Relaxed surfaces of Pt3Se4 (R-3m)

Miller indices refer to the conventional cell with roughly a = 3.8 Å, c = 35.6 Å. A slab's termination, or an adsorbate's site, needn't be the most stable one. Unless it was free, the lattice is the bulk crystal's, which may come from another functional.

A (0001) slab with H added as an adsorbate (HPt9Se12), relaxed in r2SCAN with the first 9 atoms held:
22
Lattice="0 6.4794 0 -5.6113 3.2397 0 0 0 23.2104" pbc="T T F"
Se 0 0 5.842
Se -1.87 3.24 5.842
Se -3.741 6.479 5.842
Pt -3.741 2.16 7.143
Pt 0 2.16 7.143
Pt -1.87 5.399 7.143
Se -1.87 1.08 8.439
Se -3.741 4.32 8.439
Se 0 4.32 8.439
Se -0.035 0.023 11.189
Se -1.844 3.25 11.161
Se -3.738 6.452 11.183
Pt -3.698 2.16 12.293
Pt -0.004 2.174 12.363
Pt -1.89 5.39 12.364
H -4.509 8.903 13.727
Pt -3.766 4.331 13.992
Pt -0.034 4.319 14.006
Pt -1.881 7.555 13.971
Se -1.881 3.24 15.139
Se -3.747 6.454 15.136
Se -0.106 0.065 15.28

A (0001) slab with O added as an adsorbate (OPt9Se12), relaxed in r2SCAN+rVV10 with the first 12 atoms held:
22
Lattice="0 6.4794 0 -5.6113 3.2397 0 0 0 23.2135" pbc="T T F"
Se 0 0 5.856
Se -1.87 3.24 5.856
Se -3.741 6.479 5.856
Pt -1.87 1.08 7.155
Pt -3.741 4.32 7.155
Pt 0 4.32 7.155
Se -3.741 2.16 8.443
Se 0 2.16 8.443
Se -1.87 5.399 8.443
Se 0 0 10.993
Se -1.87 3.24 10.993
Se -3.741 6.479 10.993
Pt -1.864 1.076 12.125
Pt -3.747 4.316 12.125
Pt 0 4.327 12.125
Pt -3.719 2.147 13.734
Pt 0 2.187 13.733
Pt -1.893 5.387 13.734
Se 0 0.001 14.8
Se -1.871 3.24 14.894
Se -3.741 6.479 14.894
O 0 0.021 16.432

A (0001) slab with O added as an adsorbate (OPt9Se12), relaxed in r2SCAN+rVV10 with the first 12 atoms held:
22
Lattice="0 6.4794 0 -5.6113 3.2397 0 0 0 23.2135" pbc="T T F"
Se 0 0 5.86
Se -1.87 3.24 5.86
Se -3.741 6.479 5.86
Pt -3.741 2.16 6.985
Pt 0 2.16 6.985
Pt -1.87 5.399 6.985
Pt -1.87 1.08 8.588
Pt -3.741 4.32 8.588
Pt 0 4.32 8.588
Se 0 0 9.721
Se -1.87 3.24 9.721
Se -3.741 6.479 9.721
Se 0 2.137 12.291
Se -3.761 2.171 12.291
Se -1.851 5.411 12.291
Pt -1.89 1.091 13.602
Pt -3.722 4.331 13.602
Pt 0 4.297 13.602
Se 0 0 14.787
Se -1.871 3.239 14.91
Se -3.741 6.479 14.91
O -0.001 6.479 16.422

A (0001) slab with OH added as an adsorbate (HOPt9Se12), relaxed in r2SCAN+rVV10 with the first 12 atoms held:
23
Lattice="0 6.4794 0 -5.6113 3.2397 0 0 0 23.2135" pbc="T T F"
Se 0 0 5.856
Se -1.87 3.24 5.856
Se -3.741 6.479 5.856
Pt -1.87 1.08 7.155
Pt -3.741 4.32 7.155
Pt 0 4.32 7.155
Se -3.741 2.16 8.443
Se 0 2.16 8.443
Se -1.87 5.399 8.443
Se 0 0 10.993
Se -1.87 3.24 10.993
Se -3.741 6.479 10.993
Pt -3.743 4.32 12.136
Pt -5.61 7.561 12.133
Pt -1.872 7.557 12.132
Pt -5.57 5.374 13.734
Pt -1.872 5.447 13.738
Pt -3.782 8.616 13.74
Se -1.86 3.236 14.693
Se -0.001 0.001 14.922
Se -3.743 6.478 14.922
O -1.745 3.16 16.52
H -2.502 3.659 16.863

A (0001) slab with OH added as an adsorbate (HOPt9Se12), relaxed in r2SCAN+rVV10 with the first 12 atoms held:
23
Lattice="0 6.4794 0 -5.6113 3.2397 0 0 0 23.2135" pbc="T T F"
Se 0 0 5.86
Se -1.87 3.24 5.86
Se -3.741 6.479 5.86
Pt -3.741 2.16 6.985
Pt 0 2.16 6.985
Pt -1.87 5.399 6.985
Pt -1.87 1.08 8.588
Pt -3.741 4.32 8.588
Pt 0 4.32 8.588
Se 0 0 9.721
Se -1.87 3.24 9.721
Se -3.741 6.479 9.721
Se -1.618 5.542 12.137
Se -3.614 2.265 12.269
Se -5.456 5.471 12.279
Pt -1.744 1.146 13.529
Pt -3.556 4.424 13.51
Pt -5.493 7.639 13.545
Se -1.757 3.297 14.822
Se -3.624 6.549 14.821
Se -0.005 0.005 14.925
O -0.99 5.783 16.365
H -1.313 6.553 16.856

A (0001) slab with O added as an adsorbate (OPt9Se12), relaxed in HSE06+D4 with the first 12 atoms held:
22
Lattice="0 6.4794 0 -5.6113 3.2397 0 0 0 23.2135" pbc="T T F"
Se 0 0 5.856
Se -1.87 3.24 5.856
Se -3.741 6.479 5.856
Pt -1.87 1.08 7.155
Pt -3.741 4.32 7.155
Pt 0 4.32 7.155
Se -3.741 2.16 8.443
Se 0 2.16 8.443
Se -1.87 5.399 8.443
Se 0 0 10.993
Se -1.87 3.24 10.993
Se -3.741 6.479 10.993
Pt -1.871 1.081 12.095
Pt -3.74 4.32 12.095
Pt 0 4.319 12.095
Pt -3.733 2.156 13.661
Pt 0 2.171 13.662
Pt -1.879 5.395 13.661
Se 0 0.001 14.731
Se -1.871 3.241 14.769
Se -3.74 6.481 14.769
O 0 0.005 16.352

A (0001) slab with OH added as an adsorbate (HOPt9Se12), relaxed in HSE06+D4 with the first 12 atoms held:
23
Lattice="0 6.4794 0 -5.6113 3.2397 0 0 0 23.2135" pbc="T T F"
Se 0 0 5.856
Se -1.87 3.24 5.856
Se -3.741 6.479 5.856
Pt -1.87 1.08 7.155
Pt -3.741 4.32 7.155
Pt 0 4.32 7.155
Se -3.741 2.16 8.443
Se 0 2.16 8.443
Se -1.87 5.399 8.443
Se 0 0 10.993
Se -1.87 3.24 10.993
Se -3.741 6.479 10.993
Pt -3.751 4.326 12.103
Pt -1.871 7.548 12.098
Pt -5.602 7.566 12.099
Pt -5.583 5.384 13.647
Pt -3.769 8.625 13.65
Pt -1.871 5.436 13.65
Se -1.863 3.24 14.624
Se -5.61 3.242 14.785
Se -3.742 6.482 14.786
O -1.758 3.19 16.435
H -2.481 3.727 16.782
